Relaxed surfaces of Fe2B (I4/mcm)

Miller indices refer to the conventional cell with roughly a = 5.0 Å, c = 4.2 Å. A slab's termination, or an adsorbate's site, needn't be the most stable one. Unless it was free, the lattice is the bulk crystal's, which may come from another functional.

A (101) slab (8 B and 16 Fe atoms, net moment 38.8 μB), relaxed in r2SCAN:
24
Lattice="4.1763 0 0 -1.075 4.0356 0 0 0 26.0758" pbc="T T F"
Fe 0.532 1.666 7.121
Fe 2.628 0.08 7.544
B -0.472 3.571 7.483
Fe 2.585 2.234 8.653
B 0.492 2.846 8.924
Fe 0.542 0.689 9.271
Fe 2.66 0.066 10.305
B 1.653 1.948 10.645
Fe -0.453 2.515 10.844
Fe 0.563 0.609 11.971
B 2.64 1.183 12.15
Fe 1.635 3.063 12.506
Fe -0.436 2.434 13.57
B 3.81 0.279 13.926
Fe 1.711 0.853 14.105
Fe 1.652 2.982 15.232
B -0.455 3.549 15.431
Fe 3.79 1.396 15.771
Fe 1.731 0.773 16.804
B 0.707 2.652 17.152
Fe 2.79 3.264 17.423
Fe -0.354 1.382 18.532
B 1.671 1.927 18.592
Fe 0.666 3.831 18.955

A (211) slab (12 B and 24 Fe atoms, net moment 57.8 μB), relaxed in r2SCAN:
36
Lattice="4.1763 0 0 -0.9512 6.5542 0 0 0 25.1686" pbc="T T F"
B 1.675 4.287 7.237
Fe 0.551 0.891 7.304
Fe -0.449 4.727 7.444
Fe 2.727 2.457 7.65
B 0.667 2.966 7.816
Fe 1.682 6.244 7.885
B 3.555 1.114 9.153
Fe 1.629 4.281 9.333
Fe 1.487 1.588 9.516
Fe -0.426 5.882 9.562
Fe 3.693 3.192 9.835
B 1.666 6.334 10.049
B 0.489 4.655 11.134
Fe 3.618 1.225 11.293
Fe 1.597 2.844 11.593
Fe 2.597 5.075 11.574
Fe 1.512 0.151 11.879
B 3.694 3.274 12.015
B 2.509 1.578 13.154
Fe 0.515 4.702 13.29
Fe 0.43 2.008 13.576
Fe 2.654 6.332 13.594
Fe 2.584 3.628 13.876
B 1.537 0.198 14.034
B -0.591 5.073 15.119
Fe 2.509 1.661 15.333
Fe 1.501 5.524 15.607
Fe 0.539 3.264 15.652
Fe 0.397 0.571 15.836
B 2.647 3.739 16.016
Fe -0.607 5.162 17.283
B 1.359 1.887 17.352
Fe 3.476 2.396 17.518
Fe 2.475 0.125 17.724
B 0.351 0.566 17.932
Fe 1.475 3.961 17.865

A (112) slab (12 B and 24 Fe atoms, net moment 57.4 μB), relaxed in r2SCAN:
36
Lattice="4.1763 0 0 0 7.1978 0 0 0 24.4928" pbc="T T F"
Fe 0.682 1.799 7.143
Fe 3.777 4.146 7.697
Fe 3.777 6.651 7.697
B 1.705 0.068 7.836
B 1.705 3.531 7.836
Fe 2.763 1.799 8.283
Fe 1.675 5.398 8.687
B 2.658 0.007 9.489
B 2.658 3.591 9.489
Fe 0.585 0.596 9.569
Fe 0.585 3.003 9.569
Fe 3.749 5.398 10.078
Fe 2.728 1.799 10.733
Fe 1.687 4.204 11.322
Fe 1.687 6.593 11.322
B 3.778 3.605 11.38
B 3.778 7.192 11.38
Fe 0.649 1.799 11.959
Fe 3.775 5.398 12.534
B 0.646 0.006 13.113
B 0.646 3.593 13.113
Fe 2.737 0.605 13.171
Fe 2.737 2.994 13.171
Fe 1.696 5.398 13.76
Fe 0.675 1.799 14.415
Fe 3.839 4.195 14.924
Fe 3.839 6.602 14.924
B 1.766 3.606 15.004
B 1.766 7.19 15.004
Fe 2.749 1.799 15.806
Fe 1.661 5.398 16.21
B 2.719 3.667 16.657
B 2.719 7.13 16.657
Fe 0.646 0.547 16.796
Fe 0.646 3.052 16.796
Fe 3.741 5.398 17.35

A (001) slab (10 B and 20 Fe atoms, net moment 48.2 μB), relaxed in r2SCAN with the first 12 atoms held:
30
Lattice="5.0896 0 0 0 5.0896 0 0 0 23.675" pbc="T T F"
Fe 3.397 0.852 10.248
Fe 0.852 1.692 10.248
Fe 4.237 3.397 10.248
Fe 1.692 4.237 10.248
B 0 0 11.308
B 2.545 2.545 11.308
Fe 1.692 0.852 12.367
Fe 4.237 1.692 12.367
Fe 0.852 3.397 12.367
Fe 3.397 4.237 12.367
B 0 0 13.427
B 2.545 2.545 13.427
B 0 0 7.433
B 2.545 2.545 7.433
Fe 1.682 0.863 8.095
Fe 4.227 1.682 8.095
Fe 0.863 3.407 8.095
Fe 3.407 4.227 8.095
B 0 0 9.273
B 2.545 2.545 9.273
Fe 3.402 0.857 14.481
Fe 0.857 1.688 14.481
Fe 4.233 3.402 14.481
Fe 1.688 4.233 14.481
B 0 0 15.542
B 2.545 2.545 15.542
Fe 1.67 0.874 16.589
Fe 4.215 1.67 16.589
Fe 0.874 3.419 16.589
Fe 3.419 4.215 16.589

A (110) slab (6 B and 12 Fe atoms, net moment 28.8 μB), relaxed in r2SCAN with the first 6 atoms held:
18
Lattice="4.1763 0 0 -2.0263 3.6518 0 0 0 23.7311" pbc="T T F"
Fe -0.476 2.739 10.669
B 0.538 0.913 11.263
B 1.613 2.739 11.263
Fe 2.626 0.913 11.857
Fe 0.563 2.127 13.062
Fe -1.514 3.35 13.062
Fe 2.626 0.913 7.144
B 0.538 0.913 7.716
B 1.613 2.739 7.716
Fe -0.476 2.739 8.216
Fe 3.652 0.308 9.487
Fe 1.599 1.518 9.487
Fe 2.626 0.913 14.244
B 0.538 0.913 14.837
B 1.613 2.739 14.837
Fe -0.476 2.739 15.607
Fe 3.658 0.305 16.586
Fe 1.593 1.521 16.586

A (312) slab (16 B and 32 Fe atoms, net moment 78.1 μB), relaxed in r2SCAN:
48
Lattice="4.1763 0 0 0.1238 10.2543 0 0 0 24.3932" pbc="T T F"
B 2.749 8.303 7.244
Fe 0.631 8.754 7.419
Fe 2.645 0.115 7.532
Fe 1.608 5.002 7.966
Fe 3.796 6.603 8.001
B 1.744 7.13 8.081
B 3.607 1.861 8.481
Fe 1.566 2.355 8.658
Fe 3.676 3.952 8.764
Fe 0.55 0.183 9.156
Fe 2.707 8.771 9.286
B 2.638 0.699 9.59
B 0.443 5.607 9.727
Fe 2.558 6.148 10.009
Fe 0.599 7.787 10.004
Fe 1.574 3.938 10.483
Fe 3.634 2.319 10.56
B 3.67 4.473 10.867
B 1.56 9.485 10.97
Fe 1.517 1.385 11.317
Fe 3.678 9.981 11.314
Fe 0.518 6.13 11.804
Fe 2.669 7.796 11.78
B 0.594 8.289 12.117
B 2.508 3.042 12.277
Fe 0.432 3.534 12.613
Fe 2.584 5.2 12.59
Fe 3.6 1.349 13.08
Fe 1.585 9.945 13.076
B 1.542 1.845 13.423
B 3.608 6.857 13.527
Fe 3.644 9.011 13.833
Fe 1.527 7.392 13.911
Fe 2.502 3.543 14.389
Fe 0.543 5.183 14.385
B 2.658 5.724 14.666
B 0.339 0.377 14.803
Fe 0.394 2.56 15.107
Fe 2.428 0.893 15.237
Fe 3.602 7.379 15.629
Fe 1.535 8.975 15.735
B 3.671 9.47 15.912
B 1.358 4.2 16.312
Fe 3.482 4.727 16.393
Fe 1.493 6.328 16.427
Fe 0.332 0.961 16.862
Fe 2.47 2.576 16.975
B 0.353 3.027 17.149

A (332) slab (20 B and 40 Fe atoms, net moment 96.4 μB), relaxed in r2SCAN:
60
Lattice="7.1978 0 0 0 7.3047 0 0 0 23.5456" pbc="T T F"
Fe 5.398 3.947 7.047
Fe 5.398 1.487 7.118
Fe 4.198 6.421 7.143
Fe 6.599 6.421 7.143
B 3.7 2.694 7.229
B 7.096 2.694 7.229
B 0.061 1.032 7.918
B 3.538 1.032 7.918
Fe 1.799 2.215 7.971
Fe 0.557 4.486 8.097
Fe 3.042 4.486 8.097
Fe 1.799 6.981 8.142
Fe 5.398 0.244 9.148
Fe 4.212 2.671 9.247
Fe 6.585 2.671 9.247
Fe 5.398 5.069 9.162
B 0.007 6.222 9.21
B 3.592 6.222 9.21
Fe 0.597 0.806 10.152
Fe 3.002 0.806 10.152
Fe 1.799 3.235 10.172
B 3.603 4.505 10.206
B 7.194 4.505 10.206
Fe 1.799 5.66 10.188
Fe 5.398 1.404 11.264
B 0 2.578 11.301
B 3.599 2.578 11.301
Fe 5.398 3.851 11.286
Fe 4.198 6.289 11.263
Fe 6.599 6.289 11.263
B 0 0.827 12.245
B 3.599 0.827 12.245
Fe 1.799 2 12.282
Fe 0.599 4.42 12.282
Fe 3 4.42 12.282
Fe 1.799 6.859 12.26
B 0.004 6.204 13.34
B 3.595 6.204 13.34
Fe 5.398 0.17 13.373
Fe 4.195 2.598 13.394
Fe 6.601 2.598 13.394
Fe 5.398 5.049 13.357
Fe 0.613 0.734 14.299
Fe 2.986 0.734 14.299
B 3.606 4.487 14.336
B 7.191 4.487 14.336
Fe 1.799 3.16 14.398
Fe 1.799 5.641 14.384
Fe 5.398 3.728 15.404
Fe 4.156 6.223 15.449
Fe 6.641 6.223 15.449
Fe 5.398 1.189 15.574
B 3.66 2.373 15.628
B 7.137 2.373 15.628
B 0.101 0.71 16.316
B 3.498 0.71 16.316
Fe 1.799 1.917 16.428
Fe 0.599 4.288 16.403
Fe 3 4.288 16.403
Fe 1.799 6.763 16.498

A (111) slab (32 B and 64 Fe atoms, net moment 155.4 μB), relaxed in r2SCAN:
96
Lattice="6.6229 0 0 1.1997 12.0847 0 0 0 25.1126" pbc="T T F"
Fe 4.612 0.602 7.107
Fe 4.46 10.721 7.113
Fe 1.913 0.911 7.506
Fe 5.701 7.023 7.613
B 6.55 0.148 7.871
B 1.828 2.989 7.911
B 3.809 6.215 7.939
B 5.649 9.129 7.887
Fe 6.481 2.224 7.993
Fe 3.722 8.316 7.999
Fe 3.812 2.488 8.396
Fe 5.224 4.581 8.449
Fe 1.069 8.499 8.381
Fe 2.434 10.616 8.459
Fe 2.58 4.781 8.746
Fe 6.481 10.827 8.744
B 0.644 3.939 8.861
B 2.446 6.933 9
B 4.463 9.962 9.134
B 5.207 0.95 9.171
Fe 3.22 0.043 9.34
Fe 7.112 6.04 9.332
Fe 0.564 0.371 9.859
Fe 1.888 2.348 9.891
Fe 4.452 6.423 9.869
Fe 5.801 8.4 9.878
Fe 5.852 2.742 10.229
Fe 3.1 8.706 10.247
B 3.932 1.762 10.436
B 1.184 7.774 10.417
B 5.708 4.891 10.6
B 3.064 10.876 10.552
Fe 3.769 3.943 10.696
Fe 1.079 9.976 10.703
Fe 1.106 4.266 11.119
Fe 5.193 0.204 11.207
Fe 2.465 6.246 11.183
Fe 5.053 10.303 11.17
Fe 2.529 0.559 11.639
Fe 6.435 6.606 11.65
B 1.782 11.705 11.836
B 2.412 2.733 11.934
B 4.467 5.676 11.862
B 6.337 8.76 11.959
Fe 0.462 1.799 12.1
Fe 4.386 7.844 12.109
Fe 4.44 2.132 12.517
Fe 1.733 8.161 12.509
Fe 5.778 4.126 12.604
Fe 3.071 10.154 12.596
Fe 3.124 4.442 13.003
Fe 7.048 10.488 13.013
B 1.173 3.527 13.154
B 5.098 9.554 13.179
B 5.729 0.582 13.276
B 3.043 6.611 13.251
Fe 1.075 5.681 13.462
Fe 4.981 11.728 13.473
Fe 2.458 1.983 13.942
Fe 5.046 6.041 13.929
Fe 2.317 12.083 13.906
Fe 6.404 8.021 13.994
Fe 6.432 2.311 14.41
Fe 3.741 8.344 14.416
B 1.803 7.396 14.513
B 4.446 1.411 14.56
B 6.326 4.513 14.696
B 3.578 10.525 14.676
Fe 4.41 3.581 14.866
Fe 1.658 9.544 14.884
Fe 1.709 3.887 15.234
Fe 3.059 5.863 15.244
Fe 5.623 9.939 15.222
Fe 6.946 11.916 15.254
Fe 3.09 0.159 15.772
Fe 7.021 6.247 15.781
B 2.303 11.337 15.942
B 3.047 2.325 15.979
B 5.064 5.354 16.113
B 6.866 8.348 16.251
Fe 1.029 1.459 16.369
Fe 4.931 7.505 16.366
Fe 5.076 1.671 16.654
Fe 6.441 3.788 16.731
Fe 2.286 7.706 16.664
Fe 3.698 9.799 16.717
Fe 3.788 3.971 17.114
Fe 1.029 10.063 17.119
B 6.383 0.054 17.242
B 1.861 3.158 17.226
B 3.701 6.072 17.173
B 5.682 9.298 17.201
Fe 1.81 5.264 17.5
Fe 5.597 11.375 17.606
Fe 3.051 1.565 18
Fe 2.898 11.685 18.006

A (321) slab (16 B and 32 Fe atoms, net moment 77.2 μB), relaxed in r2SCAN with the first 18 atoms held:
48
Lattice="4.1763 0 0 1.1988 9.8133 0 0 0 24.7435" pbc="T T F"
Fe 3.701 4.97 10.425
Fe 4.776 7.104 10.86
B 1.613 5.188 10.977
Fe 3.613 0.001 11.088
Fe 2.713 8.676 11.536
B 0.538 3.489 11.647
Fe 1.551 1.573 11.764
Fe 2.626 3.707 12.199
B 3.639 1.79 12.317
Fe 2.662 6.417 12.427
Fe 4.74 5.279 12.876
B 2.564 0.092 12.986
Fe 4.776 7.988 13.103
Fe 0.476 0.309 13.539
B 2.688 8.206 13.656
Fe 0.512 3.019 13.766
Fe 2.589 1.881 14.215
B 1.613 6.508 14.325
Fe 0.507 0.559 7.18
Fe 3.77 9.106 7.535
B 1.651 3.816 7.798
Fe 2.696 1.951 7.857
B 0.635 2.424 8.134
Fe 3.707 4.22 8.101
Fe 3.775 6.796 8.496
Fe 1.666 5.593 8.85
Fe 1.683 8.29 8.912
B 3.569 0.356 9.03
Fe 1.492 0.709 9.517
B 3.775 8.607 9.635
Fe 1.621 3.385 9.832
Fe 3.687 2.244 10.149
B 2.648 6.861 10.316
Fe 2.691 4.573 14.455
Fe 3.686 6.755 14.914
B 0.626 4.898 14.959
Fe 3.708 9.452 15.17
Fe 1.577 8.295 15.449
B 3.645 2.969 15.782
Fe 0.574 1.151 15.897
Fe 1.559 3.376 16.151
B 2.68 1.54 16.274
Fe 1.561 6.078 16.462
Fe 3.667 4.812 16.83
B 2.514 9.267 17.083
Fe 3.654 7.48 17.205
Fe 4.615 9.686 17.443
B 1.543 7.872 17.497

A (103) slab (16 B and 32 Fe atoms, net moment 77.2 μB), relaxed in r2SCAN:
48
Lattice="5.0896 0 0 -2.5448 7.923 0 0 0 24.5731" pbc="T T F"
Fe 1.635 0.765 7.196
Fe 4.26 1.59 7.41
B -0.007 5.008 7.487
Fe 0.903 3.229 7.745
Fe 3.392 4.032 7.989
B 2.528 7.65 8.053
Fe 1.647 5.767 8.357
Fe -0.913 6.487 8.513
B 2.559 2.141 8.583
Fe 3.346 0.22 9.127
B 0.006 4.588 9.274
Fe 0.869 1.089 9.398
Fe -0.858 2.689 9.822
B 2.55 7.089 9.876
Fe 1.704 3.502 10.02
Fe 3.392 5.18 10.445
B 2.555 1.595 10.626
Fe 0.873 5.968 10.668
B 0.001 4.068 11.222
Fe -0.842 7.59 11.155
Fe 4.252 0.494 11.393
Fe 0.85 2.151 11.859
B 2.542 6.494 11.958
Fe 3.41 2.963 12.074
Fe 1.68 4.579 12.499
B 2.548 1.048 12.615
Fe -0.85 5.391 12.714
Fe 0.838 7.048 13.181
B -0.001 3.473 13.351
Fe -1.703 7.874 13.418
Fe 4.216 1.573 13.905
B 2.535 5.946 13.947
Fe 1.697 2.362 14.129
Fe 3.386 4.04 14.553
B 2.54 0.452 14.697
Fe 0.858 4.853 14.751
Fe -0.869 6.452 15.175
B -0.006 2.954 15.299
Fe 1.744 7.322 15.446
B 2.531 5.4 15.99
Fe 0.913 1.054 16.06
Fe 3.443 1.775 16.216
B 0.017 7.815 16.52
Fe 1.697 3.51 16.584
Fe -0.903 4.313 16.828
B 0.007 2.534 17.086
Fe 0.83 5.952 17.163
Fe -1.635 6.777 17.377

A (310) slab (14 B and 28 Fe atoms, net moment 66.9 μB), relaxed in r2SCAN:
42
Lattice="4.2378 0 0 -2.1189 8.0474 0 0 0 24.3438" pbc="T T F"
Fe 2.119 5.047 7.067
Fe 2.119 7.757 7.107
B 0.859 1.653 7.476
B 3.379 1.653 7.476
Fe 0 3.58 7.638
Fe 0 6.128 7.709
Fe 2.119 0.345 8.513
Fe 2.119 2.911 8.584
B -1.166 4.82 8.979
B 1.166 4.82 8.979
Fe 2.119 6.748 9.217
Fe 0 1.318 9.375
Fe 0 3.515 10.265
Fe 0 6.127 10.277
B -0.933 8.028 10.541
B 0.933 8.028 10.541
Fe 2.119 1.914 10.831
Fe 2.119 4.541 10.877
Fe 0 1.289 11.89
Fe 2.119 6.732 11.873
B 0.968 3.219 12.172
B 3.27 3.219 12.172
Fe 0 5.149 12.454
Fe 0 7.753 12.471
Fe 2.119 1.897 13.467
Fe 2.119 4.524 13.513
B -1.185 6.458 13.803
B 1.185 6.458 13.803
Fe 0 0.311 14.067
Fe 0 2.923 14.078
Fe 0 5.12 14.969
Fe 0 7.738 15.127
B 1.166 1.618 15.364
B 3.072 1.618 15.364
Fe 2.119 3.527 15.76
Fe 2.119 6.093 15.831
Fe 0 0.31 16.634
Fe 0 2.858 16.706
B -0.859 4.785 16.868
B 0.859 4.785 16.868
Fe 0 6.729 17.237
Fe 2.119 1.391 17.277
